Relaxed structures: P-4m2 AlGaAs2(100) [zincblende (110)] on I-42m Cu2WS4(001)

4 cells of AlGaAs2(100) on 3 of Cu2WS4(001), with [010] along [110]; the film is strained by +0.9% and −4.5% in the plane and +0.5% along its normal. The learned potential PET-MAD placed the film on the substrate, for up to three pairs of terminations. DFT then relaxed up to 6 Å on each side of the interface, with the rest of the substrate held and the rest of the film rigid, and the same atoms of each slab alone.

The interface (24 Al, 48 As, 24 Cu, 24 Ga, 48 S and 12 W atoms), relaxed in r2SCAN+rVV10:
180
Lattice="5.3975 5.3975 0 -10.7949 5.3975 0 0 0 56" pbc="T T F"
S 1.407 1.408 6.777
S -6.807 3.987 6.777
S -1.409 3.987 6.777
S 3.988 3.987 6.777
S -3.991 6.806 6.777
S 1.407 6.806 6.777
W -2.7 2.698 8.064
Cu 0 2.694 8.08
W 2.698 2.698 8.064
Cu -8.098 5.398 8.076
Cu -2.701 5.398 8.076
Cu 2.697 5.398 8.076
Cu -5.397 8.092 8.08
W -2.7 8.096 8.064
Cu 0 8.092 8.08
S -1.416 1.41 9.363
S -3.988 3.984 9.363
S 1.409 3.984 9.363
S -6.813 6.808 9.363
S -1.416 6.808 9.363
S -3.988 9.381 9.363
S 1.288 1.288 11.895
S -6.685 4.109 11.895
S -1.288 4.109 11.895
S 4.109 4.109 11.895
S -4.109 6.686 11.895
S 1.288 6.686 11.895
W 0 0 13.184
Cu -5.397 2.699 13.184
Cu 0 2.699 13.184
Cu -8.096 5.397 13.184
W -5.397 5.397 13.184
Cu -2.699 5.397 13.184
W 0 5.397 13.184
Cu 2.699 5.398 13.184
Cu -5.397 8.096 13.184
S -1.288 1.288 14.472
S -4.109 4.109 14.472
S 1.288 4.109 14.472
S -6.685 6.686 14.472
S -1.288 6.686 14.472
S -4.109 9.507 14.472
S 1.411 1.411 16.947
S -6.808 3.987 16.947
S -1.411 3.987 16.947
S 3.987 3.987 16.947
S -3.987 6.808 16.947
S 1.411 6.808 16.947
Cu -5.397 2.699 18.236
W -2.699 2.699 18.236
Cu 0 2.699 18.236
W 2.699 2.699 18.236
Cu -8.096 5.397 18.236
Cu -2.699 5.397 18.236
Cu 2.699 5.398 18.236
Cu -5.397 8.096 18.236
W -2.699 8.096 18.236
S -1.411 1.411 19.524
S -3.987 3.987 19.524
S 1.411 3.987 19.524
S -6.808 6.808 19.524
S -1.411 6.808 19.524
S -3.987 9.384 19.524
S -1.437 4.188 21.864
S 1.207 6.83 21.864
S -9.298 6.532 22.011
S -6.535 9.294 22.011
Cu 0.003 2.677 22.856
S -6.653 4.22 22.876
Cu 2.716 5.389 22.856
S -4.224 6.649 22.875
W 0.043 5.351 23.077
W -0.016 0.013 23.211
Cu -5.203 2.619 23.581
Cu -2.623 5.2 23.58
Cu -8.179 5.608 23.837
Cu -5.611 8.176 23.837
S -1.413 1.409 24.161
S 1.391 4.002 24.151
W -5.422 5.418 24.335
S -1.052 6.446 24.715
S -3.727 3.724 24.855
S -4.426 9.821 25.025
S -7.001 6.998 25.142
As 0.317 2.423 26.735
As 2.972 5.079 26.735
As -6.49 3.885 26.774
As -3.886 6.49 26.774
Al -0.076 0.074 27.048
Al -1.507 6.904 27.025
Al 2.671 2.725 27.114
Al -4.132 4.132 27.151
Ga -0.575 3.311 28.815
As -0.336 5.733 28.829
Ga 2.086 5.972 28.815
As -2.967 2.967 28.904
Ga -7.389 4.697 28.889
Ga -4.697 7.388 28.889
As -4.377 9.774 28.917
As -7.07 7.069 28.995
As 0.331 2.371 30.898
As -6.393 3.693 30.892
Al -3.991 3.991 30.893
As 3.026 5.066 30.898
As -3.693 6.392 30.892
Al -1.297 6.694 30.887
Al -5.372 10.768 30.912
Al -8.08 8.079 30.952
As -3.023 3.027 32.915
Ga -0.631 3.331 32.916
Ga -7.378 4.68 32.916
As -0.324 5.726 32.915
Ga 2.068 6.03 32.916
As -7.071 7.075 32.915
Ga -4.679 7.379 32.916
As -4.372 9.774 32.915
As 0.35 2.333 34.925
As -6.396 3.682 34.925
Al -4.01 3.995 34.923
As 3.049 5.032 34.925
As -3.698 6.381 34.925
Al -1.311 6.694 34.923
Al -8.058 8.043 34.923
Al -5.359 10.742 34.923
As -3.023 3.027 36.932
Ga -0.631 3.331 36.933
Ga -7.378 4.68 36.933
As -0.324 5.726 36.932
Ga 2.068 6.03 36.933
As -7.071 7.075 36.932
Ga -4.679 7.379 36.933
As -4.372 9.774 36.932
As 0.35 2.333 38.941
As -6.396 3.682 38.941
Al -4.01 3.995 38.94
As 3.049 5.032 38.941
As -3.698 6.381 38.941
Al -1.311 6.694 38.94
Al -8.058 8.043 38.94
Al -5.359 10.742 38.94
As -3.023 3.027 40.949
Ga -0.631 3.331 40.95
Ga -7.378 4.68 40.95
As -0.324 5.726 40.949
Ga 2.068 6.03 40.95
As -7.071 7.075 40.949
Ga -4.679 7.379 40.95
As -4.372 9.774 40.949
As 0.35 2.333 42.958
As -6.396 3.682 42.958
Al -4.01 3.995 42.957
As 3.049 5.032 42.958
As -3.698 6.381 42.958
Al -1.311 6.694 42.957
Al -8.058 8.043 42.957
Al -5.359 10.742 42.957
Ga -0.649 3.337 44.938
Ga -7.396 4.687 44.938
Ga 2.049 6.036 44.938
Ga -4.698 7.386 44.938
As -3.051 3.039 44.989
As -0.352 5.738 44.989
As -7.099 7.087 44.989
As -4.4 9.786 44.989
As 0.355 2.329 46.938
As -6.392 3.678 46.938
As 3.054 5.028 46.938
As -3.693 6.377 46.938
Al -3.997 3.984 47.08
Al -1.298 6.682 47.08
Al -8.045 8.032 47.08
Al -5.347 10.73 47.08
Ga -0.943 3.625 48.494
Ga -7.689 4.974 48.494
Ga 1.756 6.324 48.494
Ga -4.991 7.673 48.494
As -3.148 3.132 49.227
As -0.449 5.831 49.227
As -7.196 7.18 49.227
As -4.497 9.879 49.227

The strained slab of P-4m2 AlGaAs2(100) [zincblende (110)] alone (24 Al, 48 As and 24 Ga atoms), relaxed in r2SCAN+rVV10:
96
Lattice="5.3975 5.3975 0 -10.7949 5.3975 0 0 0 35.84" pbc="T T F"
As 0.217 2.479 6.613
As -6.53 3.828 6.613
As 2.916 5.177 6.613
As -3.831 6.527 6.613
Al -0.258 0.255 7.317
Al 2.441 2.953 7.318
Al -4.306 4.303 7.317
Al -1.607 7.001 7.317
Ga -0.61 3.308 8.785
Ga -7.357 4.657 8.785
Ga 2.089 6.007 8.785
Ga -4.658 7.356 8.784
As -3.012 3.012 8.893
As -0.314 5.71 8.893
As -7.06 7.059 8.893
As -4.362 9.758 8.893
As 0.338 2.36 10.867
As -6.409 3.71 10.867
Al -4.007 4.006 10.907
As 3.037 5.059 10.867
As -3.71 6.408 10.867
Al -1.308 6.705 10.907
Al -8.055 8.054 10.907
Al -5.356 10.753 10.907
As -3.017 3.022 12.901
Ga -0.625 3.326 12.902
Ga -7.372 4.675 12.902
As -0.319 5.72 12.901
Ga 2.074 6.024 12.902
As -7.066 7.07 12.901
Ga -4.673 7.374 12.902
As -4.367 9.768 12.901
As 0.356 2.327 14.911
As -6.391 3.677 14.911
Al -4.005 3.99 14.909
As 3.055 5.026 14.911
As -3.692 6.375 14.911
Al -1.306 6.689 14.909
Al -8.053 8.038 14.909
Al -5.354 10.737 14.909
As -3.017 3.022 16.918
Ga -0.625 3.326 16.919
Ga -7.372 4.675 16.919
As -0.319 5.72 16.918
Ga 2.074 6.024 16.919
As -7.066 7.07 16.918
Ga -4.673 7.374 16.919
As -4.367 9.768 16.918
As 0.356 2.327 18.927
As -6.391 3.677 18.927
Al -4.005 3.99 18.926
As 3.055 5.026 18.927
As -3.692 6.375 18.927
Al -1.306 6.689 18.926
Al -8.053 8.038 18.926
Al -5.354 10.737 18.926
As -3.017 3.022 20.935
Ga -0.625 3.326 20.936
Ga -7.372 4.675 20.936
As -0.319 5.72 20.935
Ga 2.074 6.024 20.936
As -7.066 7.07 20.935
Ga -4.673 7.374 20.936
As -4.367 9.768 20.935
As 0.356 2.327 22.944
As -6.391 3.677 22.944
Al -4.005 3.99 22.943
As 3.055 5.026 22.944
As -3.692 6.375 22.944
Al -1.306 6.689 22.943
Al -8.053 8.038 22.943
Al -5.354 10.737 22.943
Ga -0.644 3.332 24.924
Ga -7.391 4.681 24.924
Ga 2.055 6.031 24.924
Ga -4.692 7.38 24.924
As -3.045 3.034 24.975
As -0.346 5.732 24.975
As -7.093 7.082 24.975
As -4.394 9.781 24.975
As 0.361 2.324 26.924
As -6.386 3.673 26.924
As 3.059 5.022 26.924
As -3.688 6.372 26.924
Al -3.992 3.978 27.066
Al -1.293 6.677 27.066
Al -8.04 8.026 27.066
Al -5.341 10.725 27.066
Ga -0.937 3.619 28.48
Ga -7.684 4.969 28.48
Ga 1.762 6.318 28.48
Ga -4.985 7.668 28.48
As -3.142 3.126 29.213
As -0.444 5.825 29.213
As -7.19 7.175 29.213
As -4.492 9.873 29.213

The interface (24 Al, 48 As, 24 Cu, 24 Ga, 48 S and 12 W atoms), relaxed in r2SCAN+rVV10:
180
Lattice="5.3975 5.3975 0 -10.7949 5.3975 0 0 0 56" pbc="T T F"
S 1.407 1.408 6.54
S -6.807 3.987 6.54
S -1.409 3.987 6.54
S 3.988 3.987 6.54
S -3.991 6.806 6.54
S 1.407 6.806 6.54
W -2.7 2.698 7.827
Cu 0 2.694 7.842
W 2.698 2.698 7.827
Cu -8.098 5.398 7.839
Cu -2.701 5.398 7.839
Cu 2.697 5.398 7.839
Cu -5.397 8.092 7.842
W -2.7 8.096 7.827
Cu 0 8.092 7.842
S -1.416 1.41 9.125
S -3.988 3.984 9.125
S 1.409 3.984 9.125
S -6.813 6.808 9.125
S -1.416 6.808 9.125
S -3.988 9.381 9.125
S 1.288 1.288 11.657
S -6.685 4.109 11.657
S -1.288 4.109 11.657
S 4.109 4.109 11.657
S -4.109 6.686 11.657
S 1.288 6.686 11.657
W 0 0 12.946
Cu -5.397 2.699 12.946
Cu 0 2.699 12.946
Cu -8.096 5.397 12.946
W -5.397 5.397 12.946
Cu -2.699 5.397 12.946
W 0 5.397 12.946
Cu 2.699 5.398 12.946
Cu -5.397 8.096 12.946
S -1.288 1.288 14.235
S -4.109 4.109 14.235
S 1.288 4.109 14.235
S -6.685 6.686 14.235
S -1.288 6.686 14.235
S -4.109 9.507 14.235
S 1.411 1.411 16.71
S -6.808 3.987 16.71
S -1.411 3.987 16.71
S 3.987 3.987 16.71
S -3.987 6.808 16.71
S 1.411 6.808 16.71
Cu -5.397 2.699 17.998
W -2.699 2.699 17.998
Cu 0 2.699 17.998
W 2.699 2.699 17.998
Cu -8.096 5.397 17.998
Cu -2.699 5.397 17.998
Cu 2.699 5.398 17.998
Cu -5.397 8.096 17.998
W -2.699 8.096 17.998
S -1.411 1.411 19.287
S -3.987 3.987 19.287
S 1.411 3.987 19.287
S -6.808 6.808 19.287
S -1.411 6.808 19.287
S -3.987 9.384 19.287
S -1.248 4.044 21.692
S -6.771 4.177 21.721
S 1.336 6.629 21.693
S -4.194 6.753 21.721
S -9.51 6.68 21.89
S -6.697 9.492 21.889
Cu -2.717 5.392 22.837
Cu -0.014 8.097 22.837
W -5.403 5.385 23.004
W -0.029 5.408 22.973
Cu -0.03 2.708 23.14
Cu 2.671 5.409 23.14
Cu -8.103 5.386 23.185
W 5.38 5.397 23.167
Cu -5.404 8.085 23.185
S -4.052 4.033 24.126
S -1.376 6.755 24.118
S -1.322 1.303 24.424
S 1.172 4.207 24.433
S -6.608 6.59 24.472
S -4.111 9.489 24.465
As 1.254 1.457 26.958
As -5.482 2.751 26.96
As 3.909 4.112 26.957
As -2.784 5.449 26.961
Ga -0.558 5.923 27.65
Ga -7.298 7.266 27.612
Ga -4.636 10.001 27.554
Ga -3.268 3.235 27.676
Al 0.411 2.266 29.108
Al -6.354 3.607 29.095
Al 3.098 4.952 29.107
Al -3.642 6.32 29.095
As -1.985 1.951 29.232
As 0.704 4.659 29.241
As -6.035 6 29.211
As -3.359 8.722 29.168
Ga -3.002 2.968 31.223
As -2.702 5.369 31.174
Ga -0.306 5.67 31.229
As -9.441 6.706 31.178
Ga -7.044 7.01 31.215
As -0.005 8.066 31.174
As -6.74 9.407 31.178
Ga -4.341 9.704 31.201
As -2.007 1.971 33.207
Al 0.379 2.284 33.206
Al -6.368 3.633 33.206
As 0.691 4.669 33.207
Al 3.078 4.983 33.206
As -6.056 6.019 33.207
Al -3.669 6.332 33.206
As -3.357 8.717 33.207
Ga -2.989 2.969 35.215
As -2.682 5.364 35.214
Ga -0.29 5.668 35.215
As -9.429 6.713 35.214
Ga -7.037 7.017 35.215
As 0.017 8.062 35.214
As -6.73 9.412 35.214
Ga -4.338 9.716 35.215
As -2.007 1.971 37.224
Al 0.379 2.284 37.222
Al -6.368 3.633 37.222
As 0.691 4.669 37.224
Al 3.078 4.983 37.222
As -6.056 6.019 37.224
Al -3.669 6.332 37.222
As -3.357 8.717 37.224
Ga -2.989 2.969 39.232
As -2.682 5.364 39.231
Ga -0.29 5.668 39.232
As -9.429 6.713 39.231
Ga -7.037 7.017 39.232
As 0.017 8.062 39.231
As -6.73 9.412 39.231
Ga -4.338 9.716 39.232
As -2.007 1.971 41.24
Al 0.379 2.284 41.239
Al -6.368 3.633 41.239
As 0.691 4.669 41.24
Al 3.078 4.983 41.239
As -6.056 6.019 41.24
Al -3.669 6.332 41.239
As -3.357 8.717 41.24
Ga -2.989 2.969 43.249
As -2.682 5.364 43.248
Ga -0.29 5.668 43.249
As -9.429 6.713 43.248
Ga -7.037 7.017 43.249
As 0.017 8.062 43.248
As -6.73 9.412 43.248
Ga -4.338 9.716 43.249
Al 0.377 2.299 45.241
Al -6.37 3.649 45.241
Al 3.076 4.998 45.241
Al -3.671 6.347 45.241
As -2.019 1.997 45.272
As 0.68 4.696 45.272
As -6.067 6.045 45.272
As -3.369 8.744 45.272
As -2.677 5.354 47.245
As -9.424 6.704 47.245
As 0.021 8.053 47.245
As -6.726 9.402 47.245
Ga -2.973 2.952 47.354
Ga -0.275 5.651 47.354
Ga -7.022 7 47.354
Ga -4.323 9.699 47.354
Al 0.076 2.592 48.826
Al -6.671 3.941 48.826
Al 2.775 5.29 48.826
Al -3.972 6.64 48.826
As -2.148 2.118 49.523
As 0.551 4.816 49.523
As -6.196 6.166 49.523
As -3.498 8.864 49.523

The strained slab of P-4m2 AlGaAs2(100) [zincblende (110)] alone (24 Al, 48 As and 24 Ga atoms), relaxed in r2SCAN+rVV10:
96
Lattice="5.3975 5.3975 0 -10.7949 5.3975 0 0 0 35.84" pbc="T T F"
As 1.244 1.408 6.621
As -5.503 2.757 6.621
As 3.943 4.106 6.621
As -2.804 5.456 6.62
Ga -3.293 3.246 7.351
Ga -0.594 5.944 7.351
Ga -7.341 7.294 7.351
Ga -4.642 9.992 7.351
Al 0.395 2.257 8.773
Al -6.352 3.607 8.773
Al 3.094 4.956 8.773
Al -3.653 6.305 8.773
As -2.002 1.955 8.911
As 0.697 4.654 8.911
As -6.05 6.004 8.911
As -3.351 8.702 8.911
Ga -3.005 2.959 10.915
As -2.706 5.359 10.858
Ga -0.306 5.658 10.915
As -9.452 6.708 10.858
Ga -7.053 7.008 10.915
As -0.007 8.057 10.859
As -6.754 9.407 10.859
Ga -4.354 9.706 10.915
As -2.01 1.961 12.897
Al 0.376 2.274 12.896
Al -6.37 3.623 12.896
As 0.689 4.66 12.897
Al 3.075 4.973 12.896
As -6.058 6.009 12.897
Al -3.672 6.322 12.896
As -3.359 8.708 12.897
Ga -2.991 2.959 14.906
As -2.685 5.354 14.905
Ga -0.293 5.658 14.906
As -9.432 6.703 14.905
Ga -7.039 7.007 14.906
As 0.014 8.052 14.905
As -6.733 9.402 14.905
Ga -4.341 9.706 14.906
As -2.01 1.961 16.914
Al 0.376 2.274 16.913
Al -6.37 3.623 16.913
As 0.689 4.66 16.914
Al 3.075 4.973 16.913
As -6.058 6.009 16.914
Al -3.672 6.322 16.913
As -3.359 8.708 16.914
Ga -2.991 2.959 18.922
As -2.685 5.354 18.921
Ga -0.293 5.658 18.922
As -9.432 6.703 18.921
Ga -7.039 7.007 18.922
As 0.014 8.052 18.921
As -6.733 9.402 18.921
Ga -4.341 9.706 18.922
As -2.01 1.961 20.93
Al 0.376 2.274 20.929
Al -6.37 3.623 20.929
As 0.689 4.66 20.93
Al 3.075 4.973 20.929
As -6.058 6.009 20.93
Al -3.672 6.322 20.929
As -3.359 8.708 20.93
Ga -2.991 2.959 22.939
As -2.685 5.354 22.938
Ga -0.293 5.658 22.939
As -9.432 6.703 22.938
Ga -7.039 7.007 22.939
As 0.014 8.052 22.938
As -6.733 9.402 22.938
Ga -4.341 9.706 22.939
Al 0.374 2.289 24.931
Al -6.373 3.639 24.931
Al 3.073 4.988 24.931
Al -3.674 6.338 24.931
As -2.022 1.987 24.963
As 0.677 4.686 24.963
As -6.07 6.035 24.963
As -3.371 8.734 24.963
As -2.68 5.344 26.936
As -9.427 6.694 26.936
As 0.019 8.043 26.936
As -6.728 9.392 26.936
Ga -2.976 2.942 27.044
Ga -0.277 5.641 27.044
Ga -7.024 6.991 27.044
Ga -4.325 9.689 27.044
Al 0.073 2.582 28.516
Al -6.673 3.931 28.516
Al 2.772 5.281 28.516
Al -3.975 6.63 28.516
As -2.151 2.108 29.213
As 0.548 4.806 29.213
As -6.199 6.156 29.213
As -3.5 8.854 29.213
